Relaxed crystal structures

AgCuZnSnTe4 (I-4), relaxed in r2SCANh:
{"group": "I-4", "cell": {"a": 6.213, "c": 12.538}, "sites": [["Ag", "2a", 0, 0, 0], ["Cu", "2b", 0, 0, 0.5], ["Zn", "2c", 0, 0.5, 0.25], ["Sn", "2d", 0, 0.5, 0.75], ["Te", "8g", 0.2285, 0.245, 0.3793]]}

MgZnSn2O6 (R3), relaxed in r2SCAN:
{"group": "R3", "cell": {"a": 5.253, "c": 14.034}, "sites": [["Zn", "3a", 0, 0, 0], ["Mg", "3a", 0, 0, 0.5094], ["Sn", "3a", 0, 0, 0.2157], ["Sn", "3a", 0, 0, 0.7194], ["O", "9b", 0.0394, 0.3625, 0.2841], ["O", "9b", 0.6416, 0.9679, 0.7855]]}
